Relaxed structures from a DFT study of the Σ99 (557)[1-10] symmetric tilt grain boundary in diamond-cubic C

They can include metastable forms and reference structures, such as a clean host or a free molecule. Learned potentials proposed many of the starting structures, and made any amorphous part.

The cleaved cell (C232, net moment 8 μB), relaxed in r2SCAN with forces of up to 0.13 eV/Å left:
232
Lattice="5.0347 0 0 1.2587 12.5235 0 0 0 34.2392" pbc="T T F"
C 3.146 0.848 6.503
C 0.629 1.065 6.69
C 1.943 1.697 6.681
C 4.349 1.698 6.68
C 4.405 12.018 6.738
C 1.887 12.23 6.834
C 2.408 2.916 7.131
C 3.884 2.916 7.13
C 1.206 9.977 7.153
C 2.569 9.976 7.153
C 3.092 11.436 7.213
C 5.717 11.436 7.213
C 0.635 6.17 7.603
C 3.141 6.189 7.621
C 4.408 6.834 7.629
C 1.882 6.868 7.723
C 1.923 3.934 8.146
C 4.369 3.938 8.143
C 0.632 4.791 8.178
C 3.134 9.01 8.214
C 5.675 9.014 8.216
C 3.143 4.875 8.296
C 4.407 8.146 8.256
C 1.884 8.138 8.56
C 3.191 11.482 8.849
C 5.617 11.482 8.849
C 3.571 10.061 9.23
C 5.236 10.062 9.23
C 0.628 1.063 9.322
C 3.146 1.116 9.336
C 1.887 12.079 9.446
C 4.404 12.195 9.433
C 1.884 3.244 9.594
C 4.408 3.245 9.594
C 1.88 1.735 9.783
C 4.411 1.736 9.785
C 0.629 5.265 9.783
C 3.144 5.278 9.812
C 1.886 7.612 10.095
C 4.405 7.585 10.094
C 0.629 3.825 10.24
C 3.145 3.818 10.255
C 1.884 6.003 10.322
C 4.407 6.001 10.314
C 3.191 9.721 10.648
C 5.618 9.722 10.649
C 3.158 8.191 10.779
C 5.651 8.191 10.78
C 1.887 11.838 10.99
C 4.404 11.859 11.016
C 1.887 10.339 11.23
C 4.405 10.35 11.344
C 1.884 1.471 11.373
C 4.408 1.472 11.378
C 3.143 12.481 11.624
C 5.666 12.481 11.626
C 0.63 3.603 11.723
C 3.145 3.599 11.729
C 1.884 5.773 11.909
C 4.408 5.772 11.907
C 0.633 2.092 11.996
C 3.142 2.089 11.997
C 1.887 4.253 12.303
C 4.406 4.254 12.299
C 3.149 7.925 12.312
C 5.66 7.925 12.313
C 3.147 6.4 12.527
C 5.662 6.4 12.531
C 1.887 10.08 12.769
C 4.405 10.09 12.818
C 1.887 8.565 12.958
C 4.405 8.564 12.973
C 3.143 12.217 13.162
C 5.666 12.219 13.164
C 3.141 10.708 13.441
C 5.669 10.709 13.442
C 0.634 1.839 13.515
C 3.141 1.837 13.515
C 0.632 0.318 13.795
C 3.144 0.316 13.794
C 1.887 4.011 13.832
C 4.405 4.01 13.821
C 0.628 6.151 14.041
C 3.147 6.151 14.039
C 1.888 2.488 14.141
C 4.405 2.476 14.1
C 0.627 4.649 14.428
C 3.148 4.649 14.427
C 1.888 8.308 14.474
C 4.405 8.304 14.481
C 1.888 6.789 14.631
C 4.405 6.785 14.637
C 3.142 10.44 14.986
C 5.668 10.442 14.987
C 3.146 8.922 15.152
C 5.665 8.924 15.152
C 0.632 0.058 15.332
C 3.144 0.057 15.33
C 4.405 2.24 15.59
C 1.888 2.251 15.694
C 1.891 11.056 15.657
C 4.403 11.056 15.65
C 1.888 0.708 15.947
C 4.405 0.685 15.931
C 0.623 4.419 15.983
C 3.154 4.42 15.982
C 1.888 6.539 16.075
C 4.406 6.535 16.084
C 0.59 2.907 16.255
C 3.186 2.907 16.255
C 1.888 5.094 16.538
C 4.406 5.092 16.553
C 3.15 7.098 16.722
C 5.662 7.099 16.722
C 3.147 8.615 16.672
C 5.664 8.619 16.672
C 1.892 10.762 17.283
C 4.402 10.762 17.281
C 1.892 9.17 17.396
C 4.403 9.171 17.394
C 4.406 0.399 17.466
C 1.889 0.505 17.457
C 3.557 2.629 17.704
C 5.255 2.628 17.704
C 3.147 11.45 17.912
C 5.664 11.423 17.904
C 0.589 1.138 18.02
C 3.188 1.137 18.02
C 1.888 5.541 18.055
C 4.406 5.512 18.102
C 3.149 6.416 18.087
C 5.662 6.416 18.086
C 1.888 8.469 18.827
C 4.406 8.471 18.826
C 0.631 3.534 18.915
C 3.146 3.534 18.915
C 1.889 4.443 19.041
C 3.148 7.56 19.019
C 5.664 7.559 19.018
C 4.406 4.412 19.217
C 0.666 1.088 19.524
C 3.111 1.088 19.524
C 3.147 11.421 19.632
C 5.664 11.461 19.626
C 1.048 2.494 19.911
C 2.729 2.494 19.911
C 1.889 0.355 20.065
C 4.406 0.464 20.077
C 1.884 9.267 20.178
C 4.41 9.268 20.178
C 1.883 10.794 20.26
C 4.411 10.794 20.261
C 3.148 7.23 20.496
C 5.663 7.228 20.496
C 1.889 4.96 20.728
C 4.406 4.94 20.756
C 3.147 8.709 20.877
C 5.664 8.703 20.878
C 1.889 6.521 21.015
C 4.405 6.515 21.03
C 0.676 2.824 21.307
C 3.1 2.824 21.307
C 0.646 4.353 21.437
C 3.13 4.353 21.437
C 1.888 0.653 21.617
C 4.406 0.672 21.591
C 4.405 2.188 21.852
C 1.886 11.064 21.888
C 4.408 11.064 21.888
C 1.888 2.188 21.985
C 0.627 0.041 22.213
C 3.149 0.041 22.213
C 3.147 8.935 22.341
C 5.664 8.932 22.342
C 3.147 10.444 22.54
C 5.664 10.441 22.54
C 1.888 6.759 22.588
C 4.405 6.757 22.604
C 1.888 8.28 22.933
C 4.405 8.28 22.934
C 0.641 4.618 22.966
C 3.135 4.618 22.966
C 0.644 6.133 23.22
C 3.132 6.133 23.22
C 4.405 2.447 23.374
C 1.888 2.45 23.453
C 1.888 3.983 23.648
C 4.405 3.964 23.557
C 0.626 0.306 23.756
C 3.149 0.305 23.756
C 0.622 1.829 24.035
C 3.153 1.829 24.035
C 3.146 10.694 24.084
C 5.664 10.692 24.085
C 3.146 12.199 24.357
C 5.664 12.196 24.359
C 1.888 8.523 24.465
C 4.405 8.526 24.461
C 1.888 10.047 24.689
C 4.405 10.049 24.688
C 3.142 6.382 24.779
C 5.667 6.383 24.779
C 4.405 4.229 25.036
C 3.154 7.89 25.071
C 5.656 7.89 25.071
C 1.887 4.249 25.212
C 4.405 5.713 25.174
C 1.887 5.753 25.436
C 0.619 2.091 25.618
C 3.156 2.091 25.618
C 0.597 3.631 25.804
C 3.178 3.631 25.804
C 3.146 12.469 25.974
C 5.663 12.462 25.976
C 1.887 1.442 26.095
C 4.405 1.428 26.105
C 1.888 10.317 26.31
C 4.404 10.317 26.311
C 1.888 11.806 26.44
C 4.404 11.806 26.441
C 3.144 8.166 26.687
C 5.665 8.166 26.687
C 3.145 9.661 26.782
C 5.664 9.662 26.782
C 3.655 4.222 27.124
C 5.154 4.222 27.125
C 1.887 6.029 27.055
C 1.887 7.519 27.161
C 4.405 7.537 27.22
C 0.574 5.436 27.542
C 3.2 5.436 27.542
C 4.405 6.28 27.737
